Relaxed structures: TaNb3Co2Si4

In TaNb3Co2Si4, every Ta atom was replaced by Ti, V or W. Each began in the structure of TaNb3Co2Si4, and the atoms and the lattice relaxed within its symmetry.

TaNb3Co2Si4 (C2), relaxed in PBEsol (our DFT code):
{"group": "C2", "cell": {"a": 6.153, "b": 7.723, "c": 6.154, "beta": 108.95}, "sites": [["Co", "4c", 0.2499, 0.9996, 0.2489], ["Nb", "2a", 0, 0.2984, 0], ["Nb", "2b", 0, 0.2015, 0.5], ["Nb", "2b", 0, 0.7983, 0.5], ["Si", "4c", 0.132, 0.4998, 0.3687], ["Si", "4c", 0.132, 0.0004, 0.8673], ["Ta", "2a", 0, 0.7024, 0]]}

TaNb3Co2Si4 (C2), relaxed in optB86b-vdW (VASP):
{"group": "C2", "cell": {"a": 6.195, "b": 7.773, "c": 6.196, "beta": 109.01}, "sites": [["Co", "4c", 0.2498, 0.9994, 0.2489], ["Nb", "2a", 0, 0.2982, 0], ["Nb", "2b", 0, 0.2018, 0.5], ["Nb", "2b", 0, 0.7981, 0.5], ["Si", "4c", 0.1321, 0.4999, 0.3682], ["Si", "4c", 0.1324, 0.0003, 0.8673], ["Ta", "2a", 0, 0.7026, 0]]}

TaNb3Co2Si4 (C2), relaxed in N12 (VASP):
{"group": "C2", "cell": {"a": 6.195, "b": 7.754, "c": 6.196, "beta": 109.52}, "sites": [["Co", "4c", 0.2498, 0.9992, 0.249], ["Nb", "2a", 0, 0.2975, 0], ["Nb", "2b", 0, 0.2025, 0.5], ["Nb", "2b", 0, 0.7976, 0.5], ["Si", "4c", 0.1331, 0.5, 0.3671], ["Si", "4c", 0.1335, 0.0003, 0.8663], ["Ta", "2a", 0, 0.7033, 0]]}

TaNb3Co2Si4 (C2), relaxed in HSE06 (our DFT code):
{"group": "C2", "cell": {"a": 6.147, "b": 7.743, "c": 6.147, "beta": 109.12}, "sites": [["Co", "4c", 0.2499, 0.9997, 0.2489], ["Nb", "2a", 0, 0.2988, 0], ["Nb", "2b", 0, 0.2011, 0.5], ["Nb", "2b", 0, 0.7986, 0.5], ["Si", "4c", 0.1316, 0.0004, 0.8675], ["Si", "4c", 0.1317, 0.4995, 0.3691], ["Ta", "2a", 0, 0.7022, 0]]}

TiNb3Co2Si4 (C2), relaxed in PBEsol (our DFT code):
{"group": "C2", "cell": {"a": 6.154, "b": 7.701, "c": 6.152, "beta": 109.08}, "sites": [["Co", "4c", 0.2497, 0.9994, 0.2504], ["Nb", "2a", 0, 0.2974, 0], ["Nb", "2b", 0, 0.2022, 0.5], ["Nb", "2b", 0, 0.7987, 0.5], ["Si", "4c", 0.1313, 0.5008, 0.3657], ["Si", "4c", 0.1334, 0.9992, 0.8692], ["Ti", "2a", 0, 0.7029, 0]]}

TiNb3Co2Si4 (C2), relaxed in N12 (VASP):
{"group": "C2", "cell": {"a": 6.187, "b": 7.737, "c": 6.185, "beta": 109.71}, "sites": [["Co", "4c", 0.2499, 0.9995, 0.2506], ["Nb", "2a", 0, 0.2963, 0], ["Nb", "2b", 0, 0.2036, 0.5], ["Nb", "2b", 0, 0.7972, 0.5], ["Si", "4c", 0.1329, 0.5007, 0.3639], ["Si", "4c", 0.135, 0.9992, 0.868], ["Ti", "2a", 0, 0.7041, 0]]}

TiNb3Co2Si4 (C2), relaxed in HSE06 (our DFT code):
{"group": "C2", "cell": {"a": 6.147, "b": 7.723, "c": 6.145, "beta": 109.36}, "sites": [["Co", "4c", 0.2494, 0.9995, 0.2496], ["Nb", "2a", 0, 0.2975, 0], ["Nb", "2b", 0, 0.2018, 0.5], ["Nb", "2b", 0, 0.7989, 0.5], ["Si", "4c", 0.1309, 0.5003, 0.3663], ["Si", "4c", 0.1333, 0.9994, 0.869], ["Ti", "2a", 0, 0.7037, 0]]}

Nb3VCo2Si4 (C2), relaxed in PBEsol (our DFT code):
{"group": "C2", "cell": {"a": 6.127, "b": 7.617, "c": 6.121, "beta": 108.91}, "sites": [["Co", "4c", 0.2499, 0.9991, 0.2529], ["Nb", "2a", 0, 0.2975, 0], ["Nb", "2b", 0, 0.2041, 0.5], ["Nb", "2b", 0, 0.8002, 0.5], ["Si", "4c", 0.1306, 0.5047, 0.3615], ["Si", "4c", 0.1334, 0.9963, 0.873], ["V", "2a", 0, 0.698, 0]]}

Nb3VCo2Si4 (C2), relaxed in N12 (VASP):
{"group": "C2", "cell": {"a": 6.162, "b": 7.66, "c": 6.156, "beta": 109.52}, "sites": [["Co", "4c", 0.2498, 0.4993, 0.7469], ["Nb", "2a", 0, 0.2963, 0], ["Nb", "2b", 0, 0.2054, 0.5], ["Nb", "2b", 0, 0.7988, 0.5], ["Si", "4c", 0.1321, 0.5048, 0.3598], ["Si", "4c", 0.1346, 0.9962, 0.8718], ["V", "2a", 0, 0.699, 0]]}

Nb3VCo2Si4 (C2), relaxed in HSE06 (our DFT code):
{"group": "C2", "cell": {"a": 6.114, "b": 7.633, "c": 6.109, "beta": 109.11}, "sites": [["Co", "4c", 0.2494, 0.9983, 0.2526], ["Nb", "2a", 0, 0.2976, 0], ["Nb", "2b", 0, 0.2038, 0.5], ["Nb", "2b", 0, 0.8003, 0.5], ["Si", "4c", 0.1296, 0.505, 0.3617], ["Si", "4c", 0.1338, 0.9969, 0.8733], ["V", "2a", 0, 0.6979, 0]]}

Nb3WCo2Si4 (C2), relaxed in PBEsol (our DFT code):
{"group": "C2", "cell": {"a": 6.127, "b": 7.654, "c": 6.125, "beta": 108.87}, "sites": [["Co", "4c", 0.2493, 0.4993, 0.75], ["Nb", "2a", 0, 0.2983, 0], ["Nb", "2b", 0, 0.2034, 0.5], ["Nb", "2b", 0, 0.8, 0.5], ["Si", "4c", 0.1315, 0.9979, 0.8699], ["Si", "4c", 0.132, 0.5025, 0.3662], ["W", "2a", 0, 0.6989, 0]]}

Nb3WCo2Si4 (C2), relaxed in optB86b-vdW (VASP):
{"group": "C2", "cell": {"a": 6.168, "b": 7.703, "c": 6.166, "beta": 108.92}, "sites": [["Co", "4c", 0.2492, 0.4992, 0.7498], ["Nb", "2a", 0, 0.2979, 0], ["Nb", "2b", 0, 0.2038, 0.5], ["Nb", "2b", 0, 0.7998, 0.5], ["Si", "4c", 0.1318, 0.9977, 0.87], ["Si", "4c", 0.1322, 0.5029, 0.3655], ["W", "2a", 0, 0.6989, 0]]}

Nb3WCo2Si4 (C2), relaxed in N12 (VASP):
{"group": "C2", "cell": {"a": 6.171, "b": 7.688, "c": 6.169, "beta": 109.47}, "sites": [["Co", "4c", 0.2493, 0.4989, 0.7497], ["Nb", "2a", 0, 0.2972, 0], ["Nb", "2b", 0, 0.2046, 0.5], ["Nb", "2b", 0, 0.7991, 0.5], ["Si", "4c", 0.1326, 0.9979, 0.869], ["Si", "4c", 0.1332, 0.5029, 0.3646], ["W", "2a", 0, 0.6994, 0]]}

Nb3WCo2Si4 (C2), relaxed in HSE06 (our DFT code):
{"group": "C2", "cell": {"a": 6.113, "b": 7.676, "c": 6.112, "beta": 109.06}, "sites": [["Co", "4c", 0.249, 0.4993, 0.75], ["Nb", "2a", 0, 0.2979, 0], ["Nb", "2b", 0, 0.2038, 0.5], ["Nb", "2b", 0, 0.8002, 0.5], ["Si", "4c", 0.1311, 0.9976, 0.8702], ["Si", "4c", 0.1319, 0.5029, 0.3664], ["W", "2a", 0, 0.6984, 0]]}
